Relaxed structures from a DFT study of gaseous YMe2; name: dimethylyttrium

They can include metastable forms and fragments. An ion may have rearranged or come apart. Learned potentials proposed many of the starting structures.

The neutral form of YMe2 (2 C, 6 H and 1 Y atoms, doublet), relaxed in ωB97X-D3(BJ):
9
pbc="F F F"
Y 1.141 -0.153 0.541
C 0.862 0.227 -1.738
H -0.189 0.337 -2.04
H 1.378 1.141 -2.07
H 1.275 -0.594 -2.346
C -0.85 -0.228 1.743
H -0.988 -1.195 2.252
H -1.746 -0.073 1.125
H -0.883 0.539 2.533

The cation of YMe2 (2 C, 6 H and 1 Y atoms, charge +1, singlet), relaxed in ωB97X-D3(BJ):
9
pbc="F F F"
Y 1.11 0.61 0.611
C 0.761 0.273 -1.591
H 0.075 1.022 -2.015
H 1.671 0.304 -2.207
H 0.285 -0.701 -1.773
C -0.718 -0.249 1.613
H -0.604 -1.322 1.834
H -1.601 -0.17 0.963
H -0.979 0.233 2.566

The anion of YMe2 (2 C, 6 H and 1 Y atoms, charge -1, singlet), relaxed in ωB97X-D3(BJ):
9
pbc="F F F"
Y 1.115 -0.168 0.532
C 0.874 0.229 -1.794
H -0.153 0.352 -2.168
H 1.432 1.139 -2.077
H 1.326 -0.605 -2.359
C -0.9 -0.224 1.782
H -0.991 -1.198 2.293
H -1.832 -0.07 1.217
H -0.871 0.545 2.573
